Relaxed structures from a DFT study of Co(CH2CHCH2)(CO) adsorbed on Co/Si-terminated CoSi(100)

They can include metastable forms and reference structures, such as a clean host or a free molecule. Learned potentials proposed many of the starting structures, and made any amorphous part.

A slab (C4Co49H5OSi48), relaxed in rev-vdW-DF2 with the first 48 atoms held:
107
Lattice="12.4992 0 0 -3.1248 9.3744 0 0 0 25" pbc="T T F"
Co 0 2.219 6
Co 6.25 2.219 6
Co 3.125 5.344 6
Co 9.374 5.344 6
Co 0 8.469 6
Co 6.25 8.469 6
Si 0.983 0 6.055
Si 7.232 0 6.055
Si 4.107 3.125 6.055
Si 10.357 3.125 6.055
Si 0.983 6.25 6.055
Si 7.232 6.25 6.055
Si 4.687 0.58 6.874
Si 10.937 0.58 6.874
Co 2.468 1.562 6.929
Co 8.718 1.562 6.929
Si 1.562 3.704 6.874
Si 7.812 3.704 6.874
Co -0.657 4.687 6.929
Co 5.593 4.687 6.929
Si -1.562 6.829 6.874
Si 4.687 6.829 6.874
Co 2.468 7.812 6.929
Co 8.718 7.812 6.929
Co 4.687 2.468 8.21
Co 10.937 2.468 8.21
Co 1.562 5.593 8.21
Co 7.812 5.593 8.21
Co -1.562 8.718 8.21
Co 4.687 8.718 8.21
Si 0.58 1.562 8.264
Si 6.829 1.562 8.264
Si 3.704 4.687 8.264
Si 9.954 4.687 8.264
Si 0.58 7.812 8.264
Si 6.829 7.812 8.264
Co 5.344 0 9.139
Co 11.594 0 9.139
Si 3.125 0.983 9.084
Si 9.374 0.983 9.084
Co 2.219 3.125 9.139
Co 8.469 3.125 9.139
Si 0 4.107 9.084
Si 6.25 4.107 9.084
Co -0.906 6.25 9.139
Co 5.344 6.25 9.139
Si 3.125 7.232 9.084
Si 9.374 7.232 9.084
Co 0.03 2.215 10.408
Co 6.261 2.216 10.428
Co 3.132 5.335 10.433
Co 9.38 5.357 10.431
Co 0.03 8.459 10.413
Co 6.258 8.468 10.429
Si 4.11 3.128 10.494
Si 10.356 3.138 10.467
Si 0.987 6.237 10.497
Si 7.229 6.255 10.503
Si -2.124 9.354 10.456
Si 4.11 9.371 10.505
Si 4.705 0.569 11.302
Si 10.939 0.551 11.305
Co 2.508 1.539 11.29
Co 8.72 1.54 11.345
Si 1.563 3.679 11.35
Si 7.816 3.711 11.31
Co -0.646 4.668 11.31
Co 5.599 4.663 11.318
Si -1.547 6.818 11.293
Si 4.69 6.815 11.309
Co 2.491 7.779 11.313
Co 8.72 7.82 11.35
Co 10.948 2.44 12.52
Si 0.619 1.481 12.619
Co 4.72 2.491 12.623
Co 1.574 5.577 12.624
Co 7.845 5.653 12.63
Co -1.497 8.723 12.57
Co 4.751 8.733 12.634
Si 6.845 1.555 12.832
Si 9.971 4.681 12.825
Si 3.691 4.628 12.879
Si 0.624 7.785 12.85
Si 6.862 7.811 12.877
Co 8.451 3.107 13.403
Co -0.929 6.233 13.412
Co 5.316 6.19 13.414
Co 2.225 9.317 13.404
Si 3.24 0.909 13.465
Si 9.453 0.963 13.531
Si -0.038 4.134 13.547
Si 6.343 4.079 13.462
Si 3.209 7.176 13.466
Si 9.483 7.188 13.472
Co 2.168 2.986 13.566
Co 8.529 9.312 13.554
Co 0.038 2.142 14.633
H 8.058 9.037 15.164
C 9.429 1.718 15.319
H 9.039 2.787 15.297
C 11.699 0.613 15.621
C 1.451 2.609 15.587
C 10.833 1.702 15.882
H 8.727 1.192 15.993
H -0.069 0.283 16.365
O 2.211 2.9 16.433
H 10.998 2.291 16.792

A slab (C4Co49H5OSi48), relaxed in rev-vdW-DF2 with the first 48 atoms held:
107
Lattice="12.4992 0 0 -3.1248 9.3744 0 0 0 25" pbc="T T F"
Co 0 2.219 6
Co 6.25 2.219 6
Co 3.125 5.344 6
Co 9.374 5.344 6
Co 0 8.469 6
Co 6.25 8.469 6
Si 0.983 0 6.055
Si 7.232 0 6.055
Si 4.107 3.125 6.055
Si 10.357 3.125 6.055
Si 0.983 6.25 6.055
Si 7.232 6.25 6.055
Si 4.687 0.58 6.874
Si 10.937 0.58 6.874
Co 2.468 1.562 6.929
Co 8.718 1.562 6.929
Si 1.562 3.704 6.874
Si 7.812 3.704 6.874
Co -0.657 4.687 6.929
Co 5.593 4.687 6.929
Si -1.562 6.829 6.874
Si 4.687 6.829 6.874
Co 2.468 7.812 6.929
Co 8.718 7.812 6.929
Co 4.687 2.468 8.21
Co 10.937 2.468 8.21
Co 1.562 5.593 8.21
Co 7.812 5.593 8.21
Co -1.562 8.718 8.21
Co 4.687 8.718 8.21
Si 0.58 1.562 8.264
Si 6.829 1.562 8.264
Si 3.704 4.687 8.264
Si 9.954 4.687 8.264
Si 0.58 7.812 8.264
Si 6.829 7.812 8.264
Co 5.344 0 9.139
Co 11.594 0 9.139
Si 3.125 0.983 9.084
Si 9.374 0.983 9.084
Co 2.219 3.125 9.139
Co 8.469 3.125 9.139
Si 0 4.107 9.084
Si 6.25 4.107 9.084
Co -0.906 6.25 9.139
Co 5.344 6.25 9.139
Si 3.125 7.232 9.084
Si 9.374 7.232 9.084
Co 0.008 2.237 10.432
Co 6.257 2.21 10.426
Co 3.152 5.336 10.412
Co 9.394 5.351 10.421
Co 0.011 8.461 10.424
Co 6.262 8.467 10.424
Si 0.975 0 10.499
Si 7.234 0.004 10.487
Si 4.111 3.108 10.495
Si 10.357 3.146 10.506
Si 0.997 6.231 10.457
Si 7.237 6.247 10.495
Si 4.694 0.554 11.336
Si 10.928 0.598 11.284
Co 2.478 1.531 11.323
Co 8.72 1.544 11.306
Si 1.578 3.687 11.302
Si 7.817 3.691 11.297
Co 5.616 4.652 11.303
Si -1.572 6.811 11.343
Si 4.71 6.812 11.295
Co 2.505 7.785 11.291
Co 8.716 7.788 11.33
Co -0.654 4.712 11.366
Co 4.705 2.447 12.615
Co 10.979 2.532 12.624
Co 1.635 5.598 12.565
Co 7.878 5.596 12.6
Si 0.608 7.725 12.626
Co -1.58 8.69 12.601
Co 4.727 8.733 12.6
Si 3.758 4.652 12.844
Si 6.852 7.804 12.836
Si 6.834 1.505 12.887
Si 0.604 1.566 12.854
Si 10.002 4.712 12.898
Co 11.545 0.02 13.351
Si 9.455 0.966 13.445
Co 2.213 3.1 13.419
Co 8.451 3.076 13.397
Co 5.364 6.18 13.395
Si 6.34 4.045 13.453
Si 0.117 4.075 13.493
Si 3.267 7.139 13.456
Co 2.269 9.209 13.549
Si 3.109 0.99 13.553
Co -0.819 6.18 13.636
Si 9.374 7.259 13.599
Co 0.247 8.431 14.645
C 1.82 8.978 15.42
C -1.808 6.126 15.541
C 9.399 6.886 15.487
C -0.562 6.803 15.629
H 8.528 6.285 15.777
H 10.645 5.082 15.865
H -0.671 7.879 16.046
H 0.27 6.266 16.095
H 9.428 7.814 16.079
O 2.393 9.191 16.43

A slab (C4Co49H5OSi48), relaxed in rev-vdW-DF2 with the first 48 atoms held:
107
Lattice="12.4992 0 0 -3.1248 9.3744 0 0 0 25" pbc="T T F"
Co 0 2.219 6
Co 6.25 2.219 6
Co 3.125 5.344 6
Co 9.374 5.344 6
Co 0 8.469 6
Co 6.25 8.469 6
Si 0.983 0 6.055
Si 7.232 0 6.055
Si 4.107 3.125 6.055
Si 10.357 3.125 6.055
Si 0.983 6.25 6.055
Si 7.232 6.25 6.055
Si 4.687 0.58 6.874
Si 10.937 0.58 6.874
Co 2.468 1.562 6.929
Co 8.718 1.562 6.929
Si 1.562 3.704 6.874
Si 7.812 3.704 6.874
Co -0.657 4.687 6.929
Co 5.593 4.687 6.929
Si -1.562 6.829 6.874
Si 4.687 6.829 6.874
Co 2.468 7.812 6.929
Co 8.718 7.812 6.929
Co 4.687 2.468 8.21
Co 10.937 2.468 8.21
Co 1.562 5.593 8.21
Co 7.812 5.593 8.21
Co -1.562 8.718 8.21
Co 4.687 8.718 8.21
Si 0.58 1.562 8.264
Si 6.829 1.562 8.264
Si 3.704 4.687 8.264
Si 9.954 4.687 8.264
Si 0.58 7.812 8.264
Si 6.829 7.812 8.264
Co 5.344 0 9.139
Co 11.594 0 9.139
Si 3.125 0.983 9.084
Si 9.374 0.983 9.084
Co 2.219 3.125 9.139
Co 8.469 3.125 9.139
Si 0 4.107 9.084
Si 6.25 4.107 9.084
Co -0.906 6.25 9.139
Co 5.344 6.25 9.139
Si 3.125 7.232 9.084
Si 9.374 7.232 9.084
Co 0.018 2.215 10.428
Co 6.261 2.219 10.425
Co 3.134 5.334 10.43
Co 9.384 5.359 10.431
Co 0.022 8.462 10.411
Co 6.265 8.465 10.429
Si 4.107 3.127 10.49
Si 10.358 3.138 10.481
Si 0.988 6.235 10.493
Si 7.231 6.261 10.504
Si -2.131 9.364 10.467
Si 4.11 9.367 10.494
Si 4.709 0.56 11.296
Si 10.938 0.572 11.322
Co 2.5 1.533 11.303
Co 8.721 1.544 11.298
Si 1.567 3.679 11.344
Si 7.81 3.709 11.298
Co -0.645 4.67 11.318
Co 5.601 4.662 11.316
Si -1.55 6.824 11.291
Si 4.691 6.812 11.306
Co 2.491 7.773 11.306
Co 8.718 7.836 11.354
Co 4.728 2.477 12.601
Co 10.949 2.474 12.572
Co 1.58 5.578 12.614
Co 7.851 5.628 12.624
Co -1.505 8.727 12.579
Co 4.747 8.732 12.618
Si 0.611 1.488 12.685
Si 6.857 1.553 12.843
Si 9.978 4.681 12.845
Si 0.627 7.783 12.848
Si 3.708 4.623 12.88
Si 6.871 7.804 12.872
Si 9.419 0.977 13.441
Co 8.446 3.092 13.401
Co 5.323 6.194 13.408
Co -0.934 6.253 13.408
Co 2.241 9.303 13.394
Si 3.271 0.884 13.464
Co 2.275 2.94 13.542
Si 6.335 4.072 13.467
Si 3.211 7.166 13.466
Si 9.467 7.192 13.464
Si -0.025 4.173 13.574
Co 8.487 9.344 13.604
Co 0.234 2.283 14.745
C 1.892 2.812 15.402
H 8.077 9.293 15.416
H 10.323 2.559 15.63
C 12.184 0.435 15.662
H -2.652 9.106 15.94
C 11.254 2.692 16.184
O 2.463 3.026 16.414
C -0.408 1.606 16.497
H -1.185 3.593 16.797
H 0.319 1.709 17.308

A slab (C4Co49H5OSi48), relaxed in rev-vdW-DF2 with the first 48 atoms held:
107
Lattice="12.4992 0 0 -3.1248 9.3744 0 0 0 25" pbc="T T F"
Co 0 2.219 6
Co 6.25 2.219 6
Co 3.125 5.344 6
Co 9.374 5.344 6
Co 0 8.469 6
Co 6.25 8.469 6
Si 0.983 0 6.055
Si 7.232 0 6.055
Si 4.107 3.125 6.055
Si 10.357 3.125 6.055
Si 0.983 6.25 6.055
Si 7.232 6.25 6.055
Si 4.687 0.58 6.874
Si 10.937 0.58 6.874
Co 2.468 1.562 6.929
Co 8.718 1.562 6.929
Si 1.562 3.704 6.874
Si 7.812 3.704 6.874
Co -0.657 4.687 6.929
Co 5.593 4.687 6.929
Si -1.562 6.829 6.874
Si 4.687 6.829 6.874
Co 2.468 7.812 6.929
Co 8.718 7.812 6.929
Co 4.687 2.468 8.21
Co 10.937 2.468 8.21
Co 1.562 5.593 8.21
Co 7.812 5.593 8.21
Co -1.562 8.718 8.21
Co 4.687 8.718 8.21
Si 0.58 1.562 8.264
Si 6.829 1.562 8.264
Si 3.704 4.687 8.264
Si 9.954 4.687 8.264
Si 0.58 7.812 8.264
Si 6.829 7.812 8.264
Co 5.344 0 9.139
Co 11.594 0 9.139
Si 3.125 0.983 9.084
Si 9.374 0.983 9.084
Co 2.219 3.125 9.139
Co 8.469 3.125 9.139
Si 0 4.107 9.084
Si 6.25 4.107 9.084
Co -0.906 6.25 9.139
Co 5.344 6.25 9.139
Si 3.125 7.232 9.084
Si 9.374 7.232 9.084
Co 0.006 2.232 10.43
Co 6.257 2.211 10.429
Co 3.154 5.339 10.412
Co 9.384 5.347 10.429
Co 0.019 8.46 10.419
Co 6.26 8.468 10.429
Si 0.979 0.003 10.487
Si 7.234 0.004 10.493
Si 4.112 3.111 10.495
Si 10.353 3.138 10.503
Si 0.997 6.232 10.459
Si 7.234 6.252 10.503
Si 4.689 0.555 11.335
Si 10.93 0.598 11.285
Co 2.48 1.537 11.31
Co 8.719 1.544 11.313
Si 1.582 3.691 11.293
Si 7.813 3.695 11.304
Co -0.648 4.695 11.344
Co 5.613 4.654 11.309
Si -1.569 6.805 11.325
Si 4.705 6.817 11.303
Co 2.505 7.79 11.293
Co 8.722 7.789 11.334
Co 4.704 2.446 12.619
Co 10.975 2.536 12.629
Co 1.643 5.597 12.568
Co 7.869 5.612 12.623
Co -1.552 8.693 12.568
Co 4.719 8.738 12.62
Si 0.631 7.727 12.651
Si 0.609 1.563 12.842
Si 6.822 1.504 12.884
Si 3.757 4.657 12.852
Si 9.982 4.714 12.864
Si 6.856 7.805 12.855
Co 11.557 0.016 13.347
Si 9.46 0.964 13.449
Co 2.212 3.098 13.414
Co 8.445 3.076 13.405
Co 5.356 6.188 13.403
Si 3.102 0.987 13.535
Si 0.121 4.068 13.462
Si 6.335 4.05 13.458
Co -0.835 6.193 13.533
Si 3.249 7.152 13.471
Si 9.411 7.261 13.599
Co 2.206 9.222 13.57
Co 0.098 8.41 14.686
H -1.012 5.891 15.244
C 1.665 9.009 15.438
C -1.247 7.002 15.498
C 9.759 7.263 15.499
H 9.211 6.455 16.014
H 9.502 8.222 15.979
C -0.324 7.524 16.44
O 2.292 9.281 16.4
H 0.539 6.929 16.749
H -0.673 8.253 17.178

A slab (C4Co49H5OSi48), relaxed in rev-vdW-DF2 with the first 48 atoms held:
107
Lattice="12.4992 0 0 -3.1248 9.3744 0 0 0 25" pbc="T T F"
Co 0 2.219 6
Co 6.25 2.219 6
Co 3.125 5.344 6
Co 9.374 5.344 6
Co 0 8.469 6
Co 6.25 8.469 6
Si 0.983 0 6.055
Si 7.232 0 6.055
Si 4.107 3.125 6.055
Si 10.357 3.125 6.055
Si 0.983 6.25 6.055
Si 7.232 6.25 6.055
Si 4.687 0.58 6.874
Si 10.937 0.58 6.874
Co 2.468 1.562 6.929
Co 8.718 1.562 6.929
Si 1.562 3.704 6.874
Si 7.812 3.704 6.874
Co -0.657 4.687 6.929
Co 5.593 4.687 6.929
Si -1.562 6.829 6.874
Si 4.687 6.829 6.874
Co 2.468 7.812 6.929
Co 8.718 7.812 6.929
Co 4.687 2.468 8.21
Co 10.937 2.468 8.21
Co 1.562 5.593 8.21
Co 7.812 5.593 8.21
Co -1.562 8.718 8.21
Co 4.687 8.718 8.21
Si 0.58 1.562 8.264
Si 6.829 1.562 8.264
Si 3.704 4.687 8.264
Si 9.954 4.687 8.264
Si 0.58 7.812 8.264
Si 6.829 7.812 8.264
Co 5.344 0 9.139
Co 11.594 0 9.139
Si 3.125 0.983 9.084
Si 9.374 0.983 9.084
Co 2.219 3.125 9.139
Co 8.469 3.125 9.139
Si 0 4.107 9.084
Si 6.25 4.107 9.084
Co -0.906 6.25 9.139
Co 5.344 6.25 9.139
Si 3.125 7.232 9.084
Si 9.374 7.232 9.084
Co 0.019 2.214 10.418
Co 6.266 2.214 10.426
Co 3.132 5.334 10.433
Co 9.381 5.36 10.43
Co 0.023 8.471 10.415
Co 6.257 8.462 10.422
Si 4.11 3.128 10.489
Si 10.356 3.144 10.473
Si 0.985 6.241 10.494
Si 7.229 6.261 10.511
Si -2.132 9.363 10.47
Si 4.111 9.367 10.502
Si 4.71 0.559 11.301
Si 10.93 0.576 11.279
Co 2.503 1.548 11.317
Co 8.728 1.541 11.309
Si 1.568 3.683 11.35
Si 7.812 3.7 11.305
Co -0.648 4.668 11.316
Co 5.602 4.658 11.315
Si -1.559 6.818 11.298
Si 4.696 6.813 11.309
Co 2.493 7.774 11.311
Co 8.707 7.837 11.36
Co 4.735 2.471 12.601
Co 10.96 2.456 12.557
Co 1.578 5.59 12.617
Co 7.854 5.615 12.626
Co -1.498 8.715 12.571
Co 4.757 8.732 12.631
Si 0.655 1.496 12.68
Si 9.979 4.684 12.833
Si 0.622 7.785 12.85
Si 6.862 1.547 12.856
Si 3.701 4.629 12.874
Si 6.882 7.799 12.923
Co 8.464 3.076 13.415
Co -0.939 6.242 13.416
Co 5.324 6.186 13.408
Co 2.236 9.304 13.4
Si 3.253 0.897 13.471
Si 9.461 0.968 13.465
Si 6.334 4.066 13.476
Si 3.219 7.164 13.469
Si 9.459 7.22 13.493
Co 2.246 2.979 13.581
Si 0 4.147 13.553
Co 8.516 9.365 13.56
Co -0.169 2.138 14.643
C 12.001 0.389 15.396
C 2.492 3.418 15.535
H 2.3 4.486 15.701
H 3.525 3.141 15.776
C 1.483 2.53 16.087
H 1.805 1.512 16.335
O 8.895 9.221 16.441
C 0.205 2.945 16.502
H -0.011 4.016 16.549
H -0.357 2.321 17.199
